Relaxed surfaces of IPbSeSbTe (P321)

Miller indices refer to the conventional cell with roughly a = 11.4 Å, c = 21.7 Å. A slab's termination, or an adsorbate's site, needn't be the most stable one. Unless it was free, the lattice is the bulk crystal's, which may come from another functional.

A (0001) slab (14 I, 14 Pb, 14 Sb, 14 Se and 14 Te atoms), relaxed in r2SCAN+rVV10:
70
Lattice="11.3405 0 0 -5.6702 9.8211 0 0 0 32.6986" pbc="T T F"
Te 6.475 0.934 7.243
Te -0.811 2.336 7.239
Te 3.241 3.747 7.243
Te 7.294 5.141 7.243
Te 0 6.547 7.245
Te 4.052 7.951 7.239
Te -3.242 9.355 7.239
Sb 8.908 0.465 8.909
Sb 1.619 1.874 8.909
Sb 5.67 3.274 8.908
Sb -1.617 4.675 8.912
Sb 2.43 6.083 8.912
Sb 6.484 7.482 8.909
Sb -0.813 8.884 8.912
Se 0 0 10.69
Se 4.042 1.411 10.694
Se 8.097 2.795 10.694
Se 0.827 4.218 10.686
Se 4.871 5.615 10.694
Se -2.431 6.996 10.686
Se 1.604 8.428 10.686
Pb 6.464 0.94 12.481
Pb -0.802 2.349 12.452
Pb 3.253 3.753 12.481
Pb 7.294 5.128 12.481
Pb 0 6.547 12.487
Pb 4.036 7.952 12.452
Pb -3.235 9.341 12.452
I 8.917 0.503 14.484
I 1.647 1.847 14.484
I -1.598 4.678 14.535
I 2.418 6.098 14.535
I 6.446 7.471 14.484
I -0.82 8.866 14.535
I 5.67 3.274 14.555
I 0 6.547 18.144
I 4.85 0.955 18.164
I 0.775 2.35 18.214
I 8.088 3.723 18.164
I 4.072 5.143 18.164
I -4.023 7.975 18.214
I 3.247 9.318 18.214
Pb 2.435 0.481 20.247
Pb 9.707 1.869 20.247
Pb 5.67 3.274 20.212
Pb 1.624 4.693 20.218
Pb -2.418 6.068 20.218
Pb 4.869 7.472 20.247
Pb 0.794 8.881 20.218
Se 0 0 22.008
Se 7.274 1.393 22.012
Se 3.24 2.825 22.012
Se -0.799 4.206 22.004
Se 6.497 5.603 22.012
Se 2.427 7.026 22.004
Se -1.628 8.41 22.004
Sb 4.857 0.937 23.786
Sb 0.813 2.339 23.79
Sb 8.101 3.738 23.786
Sb 4.053 5.146 23.786
Sb 0 6.547 23.79
Sb -4.051 7.947 23.79
Sb 3.238 9.356 23.79
Te 2.428 0.466 25.46
Te 9.723 1.87 25.46
Te 5.67 3.274 25.454
Te 1.624 4.68 25.456
Te -2.429 6.075 25.456
Te 4.86 7.485 25.46
Te 0.805 8.887 25.456

A (0001) slab (14 I, 14 Pb, 14 Sb, 14 Se and 14 Te atoms), relaxed in r2SCAN+rVV10:
70
Lattice="11.3405 0 0 -5.6702 9.8211 0 0 0 32.6041" pbc="T T F"
I 4.868 0.937 7.233
I 0.804 2.338 7.224
I 8.095 3.747 7.233
I 4.048 5.137 7.233
I 0 6.547 7.236
I -4.048 7.955 7.224
I 3.243 9.349 7.224
Pb 2.432 0.462 9.272
Pb 9.724 1.875 9.272
Pb 5.67 3.274 9.269
Pb 1.611 4.67 9.282
Pb -2.431 6.091 9.282
Pb 4.854 7.484 9.272
Pb 0.82 8.881 9.282
Se -0.829 4.212 11.048
Se 2.437 6.998 11.048
Se -1.608 8.433 11.048
Se 0 0 11.056
Se 7.296 1.408 11.068
Se 3.241 2.799 11.068
Se 6.473 5.615 11.068
Sb 4.868 0.943 12.842
Sb 0.806 2.345 12.821
Sb 8.09 3.745 12.842
Sb 4.052 5.134 12.842
Sb -4.042 7.951 12.821
Sb 3.236 9.346 12.821
Sb 0 6.547 12.856
Te 2.423 0.499 14.485
Te 9.697 1.848 14.485
Te 5.67 3.274 14.539
Te 1.603 4.68 14.526
Te -2.418 6.093 14.526
Te 4.891 7.473 14.485
Te 0.815 8.869 14.526
Te 6.486 0.952 18.078
Te -0.779 2.348 18.119
Te 3.252 3.728 18.078
Te 7.273 5.141 18.078
Te 0 6.547 18.065
Te 4.026 7.973 18.119
Te -3.247 9.322 18.119
Sb 5.67 3.274 19.748
Sb 8.906 0.475 19.783
Sb 1.628 1.87 19.783
Sb -1.618 4.687 19.762
Sb 2.42 6.076 19.762
Sb 6.476 7.476 19.783
Sb -0.802 8.879 19.762
Se 0 0 21.548
Se 0.803 4.206 21.536
Se -2.429 7.023 21.536
Se 1.626 8.414 21.536
Se 4.062 1.388 21.557
Se 8.107 2.824 21.557
Se 4.842 5.609 21.557
Pb 6.49 0.94 23.322
Pb -0.816 2.337 23.332
Pb 3.239 3.73 23.322
Pb 7.281 5.151 23.322
Pb 0 6.547 23.335
Pb 4.054 7.946 23.332
Pb -3.238 9.359 23.332
I 8.914 0.472 25.38
I 1.622 1.866 25.38
I 5.67 3.274 25.368
I -1.623 4.685 25.372
I 2.425 6.074 25.372
I 6.475 7.483 25.38
I -0.802 8.884 25.372
